Relaxed structures: Pnma YCuS2(001) on P-3m1 Nd2O2Se(0001)

1 cell of YCuS2(001) on 4 of Nd2O2Se(0001), with [010] along [11-20]; the film is strained by +3.2% and +1.5% in the plane and −2.1% along its normal. The learned potential PET-MAD placed the film on the substrate, for up to three pairs of terminations. DFT then relaxed up to 6 Å on each side of the interface, with the rest of the substrate held and the rest of the film rigid, and the same atoms of each slab alone.

The interface (12 Cu, 24 Nd, 24 O, 24 S, 12 Se and 12 Y atoms), relaxed in r2SCAN+rVV10:
108
Lattice="3.9906 0 0 0 13.8237 0 0 0 56" pbc="T T F"
O 3.989 2.302 7.568
O 1.994 5.758 7.568
O 3.989 9.214 7.568
O 1.994 12.67 7.568
Nd 1.993 1.152 8.145
Nd 3.988 4.608 8.145
Nd 1.993 8.064 8.145
Nd 3.988 11.52 8.145
Se 3.99 0.004 10.249
Se 1.994 3.459 10.249
Se 3.99 6.915 10.249
Se 1.994 10.371 10.249
Nd 0 2.304 12.355
Nd 1.995 5.76 12.355
Nd 0 9.216 12.355
Nd 1.995 12.672 12.355
O 1.995 1.152 12.959
O 0 4.608 12.959
O 1.995 8.064 12.959
O 0 11.52 12.959
O 0 2.304 14.723
O 1.995 5.76 14.723
O 0 9.216 14.723
O 1.995 12.672 14.723
Nd 1.995 1.152 15.328
Nd 0 4.608 15.328
Nd 1.995 8.064 15.328
Nd 0 11.52 15.328
Se 0 0 17.353
Se 1.995 3.456 17.353
Se 0 6.912 17.353
Se 1.995 10.368 17.353
Nd 0 2.304 19.378
Nd 1.995 5.76 19.378
Nd 0 9.216 19.378
Nd 1.995 12.672 19.378
O 1.995 1.152 19.983
O 0 4.608 19.983
O 1.995 8.064 19.983
O 0 11.52 19.983
O 0 2.304 21.746
O 1.995 5.76 21.746
O 0 9.216 21.746
O 1.995 12.672 21.746
Nd 1.995 1.158 22.348
Nd 0 11.52 22.346
Nd 0 4.612 22.363
Nd 1.995 8.055 22.366
Se 1.996 3.442 24.367
Se 0 6.919 24.414
Se 1.996 10.379 24.385
Se 0 13.82 24.358
Nd 0 2.28 26.395
Nd 0.001 9.292 26.418
Nd 1.996 12.709 26.384
Nd 1.996 5.676 26.475
O 0.001 4.526 26.905
O 1.996 1.138 26.985
O 1.996 8.114 26.958
O 0 11.582 26.993
Cu 1.999 7.982 28.92
S 1.998 5.78 29.526
S 0.003 9.088 29.604
Y 0.003 6.62 30.996
Y 1.998 10.113 31.187
Cu 0.006 2.181 32.273
S 0.003 11.307 32.526
S 2.001 1.127 32.599
S 0.006 4.41 32.666
S 1.998 7.948 32.659
Cu 0.002 9.164 33.426
Y 0.005 13.592 34.113
Y 2.001 3.504 34.21
Cu 1.999 7.919 34.971
S 2.001 12.672 35.647
S 0.006 2.127 35.657
S 1.998 5.761 35.743
S 0.004 9.04 35.731
Cu 2.001 1.001 36.459
Y 2.002 10.39 37.18
Y 0.003 6.683 37.264
Cu 0.007 2.249 37.976
S 1.999 8.034 38.71
S 0.006 11.311 38.701
S 2.002 1.122 38.779
S 0.008 4.398 38.787
Cu 0.004 9.158 39.511
Y 0.004 13.596 40.224
Y 2.002 3.479 40.31
Cu 1.998 7.911 41.028
S 2.001 12.672 41.745
S 0.006 2.127 41.756
S 1.998 5.761 41.842
S 0.004 9.04 41.83
Cu 2.002 1.006 42.531
Y 2 10.406 43.26
Y 0.002 6.676 43.378
Cu 3.99 2.252 44.077
S 1.999 1.06 44.849
S 0.005 11.304 44.819
S 1.998 8.022 44.867
S 0.003 4.416 44.956
Cu 0.002 9.095 45.224
Y 1.997 3.237 46.291
Y 3.99 13.467 46.497
S 0.003 2.217 47.928
S 1.994 12.735 47.992
Cu 1.998 1.095 48.295

The strained slab of Pnma YCuS2(001) alone (12 Cu, 24 S and 12 Y atoms), relaxed in r2SCAN+rVV10:
48
Lattice="3.9906 0 0 0 13.8237 0 0 0 33.6" pbc="T T F"
Cu 1.996 8.031 7.237
S 1.998 5.834 7.532
S 0.002 9.124 7.602
Y 0.002 6.572 9.029
Y 1.997 10.151 9.249
Cu 0.009 2.176 10.332
S 0.002 11.321 10.59
S 2.004 1.127 10.661
S 0.009 4.402 10.723
S 1.998 7.973 10.704
Cu 3.989 9.163 11.472
Y 0.009 13.6 12.172
Y 2.004 3.507 12.268
Cu 2.002 7.925 13.016
S 0.01 2.135 13.713
S 2.004 12.68 13.703
S 2.002 5.769 13.799
S 0.008 9.048 13.788
Cu 2.004 1.008 14.516
Y 2.005 10.397 15.236
Y 0.006 6.69 15.32
Cu 0.011 2.256 16.033
S 2.005 1.129 16.835
S 0.011 4.405 16.844
S 2.002 8.042 16.766
S 0.009 11.318 16.757
Cu 0.007 9.166 17.568
Y 0.008 13.604 18.28
Y 2.006 3.487 18.366
Cu 2.002 7.918 19.085
S 0.01 2.135 19.812
S 2.004 12.68 19.802
S 2.002 5.769 19.898
S 0.008 9.048 19.886
Cu 2.005 1.014 20.587
Y 2.004 10.414 21.317
Y 0.006 6.683 21.434
Cu 0.003 2.259 22.134
S 2.003 1.067 22.905
S 2.002 8.03 22.924
S 0.008 11.311 22.875
S 0.007 4.424 23.012
Cu 0.005 9.102 23.28
Y 2.001 3.244 24.347
Y 0.003 13.475 24.554
S 0.006 2.224 25.984
S 1.998 12.742 26.049
Cu 2.001 1.103 26.351
